Relaxed structures from a DFT study of these cases:
- an O vacancy near the interface of amorphous Al2O3 on amorphous InGa3Zn2O8
- an O vacancy with added 2 H near the interface of amorphous Al2O3 on amorphous InGa3Zn2O8

They can include metastable forms and reference structures, such as a clean host or a free molecule. Learned potentials proposed many of the starting structures, and made any amorphous part.

A periodic cell (Al52Ga30H2In10O157Zn20, charge +1, net moment 1 μB), relaxed in r2SCAN:
271
Lattice="11 0 0 0 11 0 0 0 25.3497" pbc="T T T"
Ga 8.326 3.749 0.105
O 7.859 9.392 0.193
O 0.239 9.859 0.226
H 8.643 6.213 0.332
In 2.525 3.896 0.393
Zn 7.433 0.29 0.694
Zn 3.607 0.692 0.67
O 5.66 7.173 0.714
Ga 3.526 7.371 0.934
Ga 5.55 5.214 0.967
O 8.934 5.547 0.981
O 1.561 7.751 1.006
Ga 9.55 9.168 0.961
O 3.695 5.485 1.084
O 5.768 3.18 1.178
In 0.234 6.216 1.462
Zn 10.976 2.835 1.625
O 9.037 2.959 1.572
O 3.253 10.071 1.634
O 0.282 0.922 1.705
O 2.936 2.28 1.656
Zn 1.38 10.129 1.923
O 8.923 10.588 2.119
O 6.198 0.35 2.182
O 9.883 7.782 2.253
O 0.785 4.385 2.376
Ga 6.014 2.106 2.621
O 3.939 7.82 2.725
O 6.016 5.511 2.792
Zn 8.328 6.448 2.885
O 7.257 8.033 3.062
Ga 10.173 0.4 3.228
Zn 8.779 3.617 3.337
Ga 5.626 7.295 3.325
Ga 3.809 9.81 3.373
Ga 2.824 2.025 3.464
In 7.236 10.05 3.512
O 0.32 9.875 3.589
O 0.925 6.701 3.666
O 4.632 2.539 3.863
O 7.297 2.45 3.881
Zn 4.786 4.59 3.933
Ga 10.723 8.102 3.933
O 2.777 0.299 3.986
Ga 1.284 4.748 4.115
O 9.978 1.972 4.238
O 8.743 5.237 4.293
Zn 2.777 7.118 4.258
O 5.36 9.736 4.354
O 1.776 2.92 4.632
O 3.088 5.229 4.635
O 8.729 10.738 4.859
O 2.904 8.891 4.974
O 5.132 7.209 5.134
Zn 1.595 10.359 5.136
Ga 8.269 1.555 5.218
Ga 5.434 2.439 5.593
O 5.888 4.241 5.615
O 10.027 7.994 5.589
O 0.511 4.72 5.823
Zn 10.658 2.936 5.927
O 6.604 1.092 6.029
Ga 4.565 8.841 5.951
In 7.789 4.999 6.229
Zn 4.782 5.866 6.413
O 8.707 2.879 6.499
In 2.406 3.853 6.607
Zn 10.737 6.347 6.618
In 9.146 9.597 6.681
O 0.551 10.289 6.692
O 4.007 2.418 6.755
O 4.498 10.443 6.956
O 7.099 9.174 7.152
O 1.358 7.054 7.439
Ga 6.28 10.798 7.372
O 0.911 2.465 7.463
O 9.193 5.726 7.491
O 6.309 6.012 7.627
Zn 1.467 0.591 7.794
O 3.643 5.093 7.753
O 4.209 8.044 7.754
Ga 0.862 8.736 7.783
O 8.873 0.268 8.066
Ga 4.428 1.919 8.473
In 8.028 2.221 8.502
O 10.113 8.825 8.454
O 6.12 1.173 8.662
Zn 2.898 6.716 8.708
In 6.194 7.829 8.746
Ga 3.844 9.789 8.655
O 3.135 0.73 8.904
Ga 5.447 4.836 8.949
O 2.021 9.523 8.92
O 7.122 4.012 9.093
Ga 0.359 2.745 9.255
Zn 8.774 5.137 9.268
O 9.633 3.226 9.536
O 5.499 9.719 9.566
O 0.255 0.874 9.725
O 4.508 3.297 9.676
O 1.636 3.965 9.798
Ga 9.59 10.932 9.781
O 4.859 6.318 9.947
Ga 9.505 7.906 9.919
O 7.783 7.304 9.966
Zn 1.916 0.05 10.392
O 10.08 6.234 10.368
Zn 6.288 0.234 10.555
O 8.194 0.993 10.555
O 2.144 6.951 10.617
Ga 3.087 3.353 10.832
O 9.805 9.474 10.982
In 0.783 5.425 11.149
O 3.022 9.819 11.331
O 2.451 1.77 11.543
In 9.121 2.581 11.658
Zn 7.845 6.303 11.731
Ga 4.432 6.381 11.751
Ga 2.214 8.312 11.902
O 5.318 1.03 12.046
O 10.995 3.521 11.956
O 3.522 4.692 12.04
O 8.226 4.459 12.158
O 6.082 6.895 12.405
Zn 3.678 0.181 12.542
O 10.287 1.097 12.836
Ga 1.071 1.571 12.813
Ga 9.859 9.1 12.833
O 3.499 7.474 12.984
O 8.509 7.829 12.96
O 0.646 8.335 12.993
O 0.635 5.64 13.269
Ga 6.178 1.868 13.398
O 1.959 0.077 13.505
Ga 6.746 8.235 13.527
O 8.024 2.118 13.631
O 5.982 3.679 13.671
Al 0.05 4.054 13.665
Zn 4.106 4.147 13.762
Al 7.824 4.082 13.839
O 6.57 10.029 13.77
O 1.276 2.863 14.084
Al 0.724 7.054 14.259
O 9.72 10.024 14.42
Ga 9.449 0.946 14.587
O 9.559 4.038 14.601
O 7.509 5.592 14.802
Al 3.755 7.497 14.821
O 4.22 5.702 15.024
O 5.519 1.357 15.109
O 5.791 7.607 15.089
O 3.377 9.305 15.083
Al 2.008 10.472 15.136
O 2.102 6.785 15.268
O 10.356 7.277 15.311
Al 6.488 10.843 15.302
O 3.302 3.427 15.501
Al 5.891 5.778 15.627
Al 8.805 6.481 15.715
Al 1.46 2.507 15.85
O 8.083 0.363 15.908
O 10.557 1.903 15.913
Al 2.57 5.124 15.882
Al 9.97 8.987 15.908
O 2.303 0.952 16.041
O 0.689 9.651 16.046
O 8.3 8.204 16.083
Al 4.812 2.696 16.156
O 0.866 4.277 16.161
Al 9.891 3.589 16.403
O 5.855 4.115 16.49
O 5.768 9.809 16.515
Al 6.62 8.21 16.713
Al 4.096 9.375 16.718
O 8.171 2.876 16.934
O 9.058 5.196 16.941
O 4.107 7.661 16.995
O 6.739 6.363 17.184
Al 7.392 4.418 17.356
Al 8.057 1.22 17.462
O 4.368 1.934 17.647
O 2.71 5.314 17.623
O 2.94 10.191 17.651
O 1.613 2.521 17.818
Al 1.183 9.611 17.78
Al 2.743 1.016 17.912
Al 2.953 6.987 18.135
O 10.274 9.101 18.145
Al 1.258 4.346 18.23
O 6.619 0.633 18.318
O 10.37 3.467 18.264
O 1.484 7.951 18.257
O 6.943 8.542 18.44
O 9.433 0.815 18.502
O 0.962 0.196 18.609
Al 0.001 1.806 18.566
O 0.209 5.728 18.648
Al 7.348 6.844 18.91
Al 9.56 5.054 19.013
Al 10.84 7.435 18.994
O 7.616 4.741 19.094
O 9.08 6.859 19.136
Al 5.196 1.547 19.183
Al 6.465 10.072 19.317
Al 9.535 10.241 19.346
O 4.831 9.345 19.631
O 3.474 0.92 19.669
O 3.578 6.807 19.757
O 1.987 4.235 20.02
O 6.03 2.891 20.115
O 6.065 6.428 20.063
O 8.024 10.059 20.218
O 0.536 1.891 20.294
Al 1.065 0.145 20.481
Al 6.225 4.688 20.478
O 5.775 0.434 20.608
Al 4.999 7.811 20.584
O 2.184 9.735 20.608
O 0.268 7.503 20.727
Al 3.872 10.45 20.666
O 9.838 4.757 20.798
Al 3.04 5.477 20.758
O 10.51 10.322 20.786
Al 1.422 3.051 21.213
Al 6.607 1.78 21.441
O 4.467 4.596 21.363
Al 1.841 8.131 21.524
Al 0.188 5.833 21.621
O 6.329 8.5 21.654
O 3.706 8.228 21.844
O 8.309 2.243 21.917
O 1.963 6.267 21.901
Al 7.663 9.536 21.864
O 7.266 4.829 22.006
Al 8.855 3.994 22.052
O 2.785 2.412 22.221
O 1.09 0.367 22.294
O 0.617 4.037 22.402
O 4.001 10.914 22.497
Al 4.209 3.379 22.619
Al 10.712 10.162 22.578
O 9.169 9.067 22.709
O 7.174 0.069 22.836
O 5.703 2.433 22.83
Al 2.564 0.813 23.034
O 10.211 6.155 23.056
O 0.9 8.809 23.099
Al 8.482 1.264 23.424
Al 6.687 5.736 23.417
O 5.137 6.397 23.425
Al 4.428 7.951 23.386
Al 5.462 10.813 23.519
Al 9.37 7.539 23.552
O 10.001 0.455 23.849
O 9.298 3.794 23.829
Al 0.055 4.116 24.035
O 7.733 7.044 24.093
O 5.556 9.161 24.119
O 4.09 3.47 24.385
O 3.167 8.169 24.6
O 2.121 0.501 24.695
Al 5.725 2.608 24.744
O 7.597 1.917 24.84
O 6.698 4.55 24.799
Al 1.459 8.657 24.784
O 5.194 0.863 24.909
O 0.503 2.627 25.002
Al 0.383 0.788 25.14
O 0.951 5.178 25.109
H 9.983 7.851 25.085
Al 6.682 8.186 25.057

A periodic cell (Al52Ga30H2In10O157Zn20, charge +1, net moment 1 μB), relaxed in r2SCAN:
271
Lattice="11 0 0 0 11 0 0 0 25.3497" pbc="T T T"
Ga 8.476 4.111 0.187
O 7.902 9.374 0.195
O 0.235 9.856 0.319
In 2.542 3.908 0.434
Zn 7.498 0.311 0.726
Zn 3.609 0.642 0.667
O 5.685 7.161 0.71
Ga 3.509 7.368 0.925
O 1.551 7.657 0.907
Ga 5.558 5.205 0.954
Ga 9.557 9.173 1.032
O 3.704 5.494 1.07
O 9.093 5.651 1.058
O 5.743 3.176 1.178
In 0.158 6.192 1.397
O 9.029 2.968 1.511
O 2.936 2.227 1.63
O 3.223 10.017 1.625
Zn 10.952 2.828 1.681
O 0.263 0.926 1.768
Zn 1.393 10.25 2.048
O 8.909 10.615 2.144
O 6.187 0.327 2.164
O 0.939 4.368 2.259
O 9.918 7.848 2.306
Ga 6.009 2.087 2.6
Zn 8.367 6.45 2.747
O 3.957 7.801 2.716
O 6.014 5.483 2.779
O 7.27 8.026 3.068
Ga 10.14 0.388 3.308
Zn 8.73 3.66 3.273
Ga 5.652 7.262 3.307
Ga 2.829 2.004 3.444
Ga 3.819 9.768 3.359
In 7.227 10.04 3.514
O 0.934 6.674 3.638
O 0.311 9.887 3.66
O 7.302 2.445 3.844
O 2.752 0.265 3.936
O 4.63 2.511 3.854
Zn 4.799 4.564 3.925
Ga 10.752 8.084 3.961
Ga 1.309 4.741 4.054
O 9.969 2.003 4.246
Zn 2.788 7.097 4.237
O 8.714 5.264 4.258
O 5.355 9.748 4.36
O 1.775 2.914 4.589
O 3.103 5.21 4.623
O 8.736 10.757 4.856
O 2.913 8.868 4.966
O 5.149 7.197 5.118
Ga 8.257 1.584 5.207
Zn 1.627 10.343 5.167
Ga 5.416 2.423 5.59
O 5.886 4.22 5.61
O 10.084 8.004 5.631
O 0.522 4.732 5.77
Zn 10.628 2.981 5.923
Ga 4.581 8.826 5.941
O 6.599 1.085 6.009
In 7.795 5.021 6.183
Zn 4.796 5.857 6.4
O 8.683 2.898 6.498
In 2.405 3.865 6.569
Zn 10.761 6.334 6.632
O 3.978 2.397 6.739
In 9.158 9.604 6.681
O 0.594 10.293 6.729
O 4.505 10.432 6.95
O 7.112 9.171 7.145
Ga 6.289 10.796 7.362
O 0.897 2.503 7.451
O 9.203 5.705 7.472
O 1.353 7.046 7.495
O 6.327 5.995 7.612
O 3.65 5.082 7.734
O 4.232 8.03 7.734
Zn 1.465 0.644 7.778
Ga 0.871 8.74 7.819
O 8.863 0.283 8.046
Ga 4.413 1.908 8.458
In 8.02 2.236 8.501
O 10.116 8.875 8.486
O 6.111 1.174 8.647
Ga 3.854 9.771 8.644
Zn 2.928 6.71 8.704
In 6.209 7.814 8.735
O 3.121 0.71 8.886
Ga 5.457 4.823 8.941
O 2.056 9.448 8.984
O 7.125 4.014 9.142
Ga 0.356 2.757 9.254
Zn 8.778 5.159 9.26
O 9.631 3.233 9.536
O 5.508 9.709 9.561
O 0.259 0.872 9.705
O 4.5 3.284 9.662
O 1.643 3.965 9.8
Ga 9.59 10.925 9.756
O 4.869 6.311 9.921
O 7.806 7.257 9.95
Ga 9.516 7.906 9.932
O 10.151 6.247 10.32
Zn 1.913 0.029 10.379
Zn 6.286 0.238 10.547
O 8.195 0.994 10.542
O 2.268 6.923 10.691
Ga 3.091 3.342 10.828
O 9.781 9.478 10.992
In 0.819 5.43 11.153
O 3.027 9.837 11.365
O 2.444 1.765 11.543
In 9.112 2.589 11.646
Zn 7.767 6.295 11.73
Ga 4.338 6.41 11.709
O 10.992 3.523 11.95
Ga 2.215 8.341 11.94
O 5.319 1.046 12.041
O 3.509 4.683 12.039
O 8.225 4.473 12.168
O 6.013 6.919 12.376
Zn 3.672 0.214 12.551
O 10.278 1.115 12.845
Ga 1.063 1.582 12.814
Ga 9.824 9.091 12.833
O 3.474 7.484 13.03
O 8.466 7.826 12.956
O 0.625 8.335 12.992
O 0.641 5.639 13.272
Ga 6.171 1.88 13.4
O 1.949 0.092 13.52
Ga 6.697 8.237 13.51
O 8.016 2.13 13.634
O 5.976 3.689 13.686
Al 0.036 4.058 13.654
Al 7.822 4.086 13.845
Zn 4.105 4.173 13.763
O 6.545 10.031 13.773
O 1.26 2.873 14.093
Al 0.723 7.053 14.258
O 9.703 10.029 14.413
Ga 9.44 0.958 14.588
O 9.557 4.049 14.609
O 7.501 5.591 14.814
Al 3.741 7.5 14.853
O 4.207 5.703 15.049
O 5.508 1.363 15.111
O 5.786 7.604 15.098
O 3.364 9.312 15.104
Al 2 10.481 15.146
O 2.084 6.785 15.293
O 10.346 7.281 15.298
Al 6.475 10.847 15.303
O 3.287 3.431 15.511
Al 5.883 5.776 15.637
Al 8.8 6.484 15.715
O 8.073 0.372 15.906
O 10.551 1.91 15.931
Al 1.451 2.513 15.856
Al 2.556 5.123 15.896
Al 9.961 8.991 15.889
O 2.294 0.957 16.055
O 8.3 8.207 16.096
O 0.673 9.658 16.05
Al 4.801 2.701 16.161
O 0.848 4.282 16.19
Al 9.895 3.604 16.412
O 5.85 4.114 16.506
O 5.763 9.811 16.521
Al 6.619 8.211 16.714
Al 4.09 9.381 16.735
O 8.175 2.887 16.939
O 9.065 5.21 16.953
O 4.094 7.663 16.997
O 6.737 6.36 17.194
Al 7.394 4.426 17.361
Al 8.051 1.228 17.46
O 2.693 5.314 17.639
O 4.362 1.936 17.654
O 2.929 10.194 17.664
O 1.605 2.527 17.828
Al 1.17 9.612 17.783
Al 2.734 1.021 17.918
Al 2.943 6.988 18.14
Al 1.248 4.344 18.25
O 10.275 9.106 18.17
O 6.615 0.635 18.318
O 10.362 3.482 18.296
O 1.471 7.947 18.256
O 6.93 8.537 18.444
O 9.427 0.827 18.502
O 0.954 0.2 18.608
Al 10.994 1.812 18.563
O 0.213 5.723 18.744
Al 7.339 6.846 18.918
Al 9.543 5.065 19.043
Al 10.833 7.453 19.01
O 7.627 4.734 19.106
O 9.073 6.869 19.145
Al 5.196 1.55 19.187
Al 6.456 10.068 19.316
Al 9.537 10.258 19.352
O 4.813 9.342 19.616
O 3.458 0.935 19.681
O 3.579 6.8 19.756
O 1.998 4.228 20.042
O 6.054 2.872 20.128
O 6.058 6.409 20.066
O 8.022 10.069 20.209
O 0.538 1.899 20.286
Al 1.074 0.153 20.474
Al 6.225 4.671 20.492
O 5.755 0.422 20.599
Al 4.992 7.808 20.573
O 2.188 9.741 20.621
O 0.274 7.52 20.744
Al 3.878 10.458 20.664
Al 3.064 5.469 20.765
O 10.517 10.336 20.787
O 9.787 4.839 20.879
Al 1.46 3.016 21.217
O 4.473 4.569 21.369
Al 6.612 1.744 21.461
Al 0.235 5.819 21.536
Al 1.85 8.149 21.554
O 6.328 8.498 21.612
Al 7.661 9.524 21.848
O 1.97 6.256 21.899
O 3.712 8.213 21.853
O 8.326 2.213 21.953
O 7.254 4.804 22.024
Al 8.826 3.95 22.075
O 1.09 0.408 22.281
O 2.792 2.403 22.279
O 0.596 4.009 22.372
O 4.005 10.892 22.497
Al 10.729 10.184 22.576
Al 4.229 3.373 22.657
O 9.179 9.089 22.692
O 7.157 0.056 22.796
O 5.719 2.425 22.839
Al 2.569 0.774 23.058
O 10.446 6.38 23.121
O 0.936 8.864 23.131
Al 6.677 5.737 23.423
O 5.116 6.373 23.421
Al 4.454 7.95 23.393
Al 8.462 1.206 23.46
Al 5.464 10.797 23.528
Al 9.339 7.65 23.662
O 9.344 3.896 23.834
H 0.108 6.156 23.831
O 10.008 0.426 23.869
Al 0.118 3.846 24.023
O 7.719 7.074 23.991
O 5.613 9.144 24.104
O 4.125 3.489 24.414
O 3.222 8.238 24.616
O 2.099 0.319 24.694
O 7.576 1.842 24.836
Al 5.784 2.577 24.767
O 6.758 4.585 24.832
Al 1.533 8.787 24.827
O 5.145 0.857 24.887
O 0.569 2.496 25.028
O 0.886 5.113 24.969
H 10.011 7.883 25.123
Al 6.721 8.168 25.072
Al 0.374 0.698 25.2

A periodic cell (Al52Ga30H2In10O157Zn20), relaxed in r2SCAN:
271
Lattice="11 0 0 0 11 0 0 0 25.3497" pbc="T T T"
Ga 8.393 3.976 0.237
In 2.502 3.777 0.408
Zn 7.011 0.32 0.615
Zn 3.63 0.624 0.707
O 5.464 7.071 0.695
O 7.234 9.375 0.685
Ga 5.474 5.149 0.993
Ga 3.417 7.228 0.998
O 8.992 5.564 1.108
O 1.488 7.675 1.132
O 5.745 3.178 1.195
O 3.609 5.35 1.234
Ga 9.019 9.088 1.195
In 0.053 6.144 1.364
Zn 10.879 2.772 1.643
O 8.943 2.898 1.625
O 0.277 0.871 1.672
O 2.974 2.227 1.715
O 3.245 10.047 1.707
Zn 1.349 9.673 1.787
O 6.045 0.405 2.31
O 9.777 7.777 2.341
O 8.824 10.59 2.265
O 0.708 4.346 2.373
Ga 5.982 2.167 2.676
O 5.978 5.494 2.822
Zn 8.261 6.358 2.795
O 3.879 7.757 2.781
Ga 10.253 0.344 3.131
O 7.227 7.973 3.211
Zn 8.713 3.654 3.328
Ga 5.575 7.277 3.385
Ga 3.769 9.817 3.429
Ga 2.798 1.989 3.498
In 7.142 10.037 3.522
O 0.336 9.796 3.552
O 0.854 6.656 3.754
O 4.59 2.596 3.911
Zn 4.704 4.621 3.943
O 7.257 2.477 3.965
Ga 10.651 8.054 3.959
O 2.833 0.31 4.141
Ga 1.2 4.738 4.099
O 9.974 1.811 4.269
O 8.706 5.228 4.34
Zn 2.699 7.094 4.287
O 5.307 9.678 4.42
O 1.707 2.887 4.636
O 3.014 5.188 4.695
O 2.837 8.859 5.032
O 8.56 10.652 4.987
Zn 1.525 10.333 5.097
Ga 8.265 1.496 5.217
O 5.053 7.176 5.193
Ga 5.437 2.47 5.6
O 5.869 4.27 5.653
O 10.04 7.992 5.655
O 0.464 4.666 5.842
Zn 10.692 2.837 5.87
Ga 4.483 8.803 5.997
O 6.576 1.125 6.085
In 7.786 4.961 6.243
O 8.732 2.823 6.506
Zn 4.768 5.837 6.467
In 2.394 3.854 6.566
Zn 10.713 6.307 6.612
In 9.095 9.564 6.72
O 0.51 10.294 6.678
O 4.006 2.431 6.772
O 4.461 10.409 7.003
O 7.063 9.165 7.245
O 1.329 7.032 7.439
Ga 6.238 10.791 7.352
O 0.935 2.421 7.461
O 9.165 5.718 7.514
O 6.294 6.006 7.678
Ga 0.832 8.723 7.729
Zn 1.512 0.547 7.761
O 3.599 5.071 7.784
O 4.166 8.023 7.825
O 8.883 0.246 8.112
Ga 4.428 1.913 8.479
In 8.033 2.186 8.5
O 10.104 8.792 8.455
O 6.109 1.14 8.684
Zn 2.842 6.685 8.719
Ga 3.824 9.77 8.716
In 6.162 7.823 8.793
O 3.136 0.73 8.92
O 1.975 9.558 8.861
Ga 5.452 4.821 8.975
O 7.123 3.974 9.073
Ga 0.366 2.72 9.228
Zn 8.77 5.103 9.28
O 9.647 3.212 9.548
O 4.51 3.288 9.688
O 5.458 9.689 9.65
O 0.235 0.881 9.767
O 1.608 3.952 9.823
Ga 9.582 10.939 9.825
Ga 9.501 7.896 9.923
O 4.865 6.29 9.986
O 7.771 7.336 9.997
Zn 1.883 0.039 10.374
O 10.04 6.216 10.401
Zn 6.293 0.221 10.559
O 8.19 1.004 10.582
O 2.068 6.93 10.601
Ga 3.078 3.354 10.83
O 9.814 9.467 10.988
In 0.736 5.389 11.196
O 3.002 9.793 11.274
O 2.461 1.749 11.505
In 9.165 2.592 11.68
Zn 7.881 6.31 11.739
Ga 4.475 6.359 11.785
Ga 2.207 8.284 11.874
O 5.32 1.022 12.045
O 3.536 4.681 12.045
O 0.011 3.526 12.066
O 8.211 4.453 12.127
O 6.115 6.894 12.425
Zn 3.675 0.165 12.489
O 10.297 1.042 12.801
Ga 1.069 1.547 12.763
Ga 9.883 9.114 12.846
O 3.518 7.485 12.956
O 8.543 7.833 12.972
O 0.658 8.338 12.989
O 0.676 5.653 13.297
Ga 6.202 1.86 13.384
O 1.973 0.045 13.463
Ga 6.783 8.246 13.533
O 8.045 2.108 13.614
O 6.006 3.672 13.657
Al 0.177 4.064 13.84
Zn 4.127 4.12 13.757
Al 7.846 4.091 13.819
O 6.618 10.045 13.758
O 1.395 2.784 14.027
Al 0.743 7.077 14.273
O 9.747 10.024 14.439
Ga 9.474 0.939 14.571
O 9.557 4.018 14.58
O 7.531 5.613 14.775
Al 3.788 7.52 14.797
O 4.242 5.716 14.986
O 5.554 1.365 15.103
O 5.808 7.628 15.078
O 3.428 9.323 15.067
Al 2.056 10.484 15.106
O 2.141 6.832 15.26
O 10.384 7.293 15.339
Al 6.525 10.853 15.294
O 3.346 3.438 15.498
Al 5.914 5.804 15.604
Al 8.816 6.504 15.708
Al 1.539 2.514 15.8
Al 2.582 5.146 15.829
O 8.114 0.378 15.903
O 10.593 1.91 15.869
O 0.877 4.305 15.852
O 2.368 0.958 16.02
Al 10.007 9.009 15.951
O 0.744 9.673 16.021
Al 4.857 2.708 16.147
O 8.318 8.226 16.073
Al 9.875 3.571 16.364
O 5.883 4.14 16.461
O 5.803 9.82 16.499
Al 6.65 8.231 16.724
Al 4.137 9.381 16.71
O 8.18 2.881 16.946
O 9.065 5.192 16.91
O 4.138 7.666 16.987
O 6.759 6.388 17.161
Al 7.399 4.435 17.35
Al 8.079 1.219 17.465
O 4.43 1.965 17.648
O 2.686 5.312 17.575
O 2.999 10.216 17.642
O 1.663 2.583 17.744
Al 1.248 9.649 17.751
Al 2.807 1.046 17.894
Al 2.966 6.988 18.108
O 10.298 9.143 18.076
O 10.437 3.486 18.175
O 1.51 7.975 18.193
O 6.654 0.63 18.319
Al 1.301 4.354 18.302
O 6.964 8.563 18.449
O 9.48 0.834 18.476
Al 0.043 1.822 18.516
O 0.232 5.75 18.534
O 1.019 0.239 18.562
Al 9.58 5.08 18.927
Al 7.369 6.858 18.905
Al 10.864 7.453 18.901
O 9.113 6.889 19.046
O 7.633 4.801 19.07
Al 5.265 1.579 19.2
Al 9.585 10.264 19.337
Al 6.512 10.087 19.382
O 4.857 9.381 19.637
O 3.528 0.96 19.652
O 3.57 6.815 19.736
O 1.981 4.264 20.031
O 6.085 2.949 20.112
O 6.082 6.465 20.064
O 0.585 1.919 20.236
O 8.097 10.079 20.224
Al 1.108 0.175 20.462
Al 6.268 4.736 20.518
O 2.218 9.754 20.527
O 5.871 0.498 20.619
O 0.294 7.512 20.618
Al 5.035 7.849 20.605
Al 3.882 10.483 20.637
O 9.901 4.729 20.657
Al 3.044 5.506 20.773
O 10.57 10.344 20.766
Al 1.387 3.08 21.227
O 4.484 4.64 21.356
Al 1.842 8.154 21.449
Al 6.692 1.87 21.461
Al 0.119 5.884 21.522
O 6.374 8.594 21.597
O 3.696 8.194 21.828
O 1.896 6.248 21.885
Al 7.75 9.555 21.888
O 8.362 2.341 21.997
O 7.315 4.893 22.029
Al 9.003 4.218 22.142
O 2.8 2.521 22.198
O 1.167 0.408 22.264
O 0.471 3.986 22.403
O 4.031 10.96 22.431
Al 4.243 3.447 22.641
Al 10.776 10.181 22.59
O 9.836 6.087 22.745
O 9.243 9.051 22.721
O 5.718 2.475 22.824
O 7.228 0.044 22.891
O 0.969 8.803 22.933
Al 2.635 0.906 22.992
O 5.181 6.398 23.371
Al 4.291 7.852 23.413
Al 8.538 1.323 23.488
Al 6.752 5.787 23.466
Al 5.475 10.768 23.463
Al 9.39 7.517 23.62
O 10.072 0.478 23.827
O 9.324 3.825 23.954
Al 0.089 3.97 24.091
O 5.384 9.117 24.085
O 7.698 7.177 24.154
O 4.138 3.512 24.409
O 3.006 7.865 24.596
O 2.3 0.825 24.663
Al 5.797 2.628 24.732
H 10.763 7.384 24.652
Al 1.28 8.378 24.671
O 6.715 4.587 24.843
O 5.245 0.825 24.894
O 7.575 1.916 24.865
Al 0.532 0.707 25.139
O 0.525 2.577 25.081
O 0.98 5.124 25.056
Al 6.469 8.142 25.091
H 9.554 8.907 25.134
O 0.668 9.903 25.338
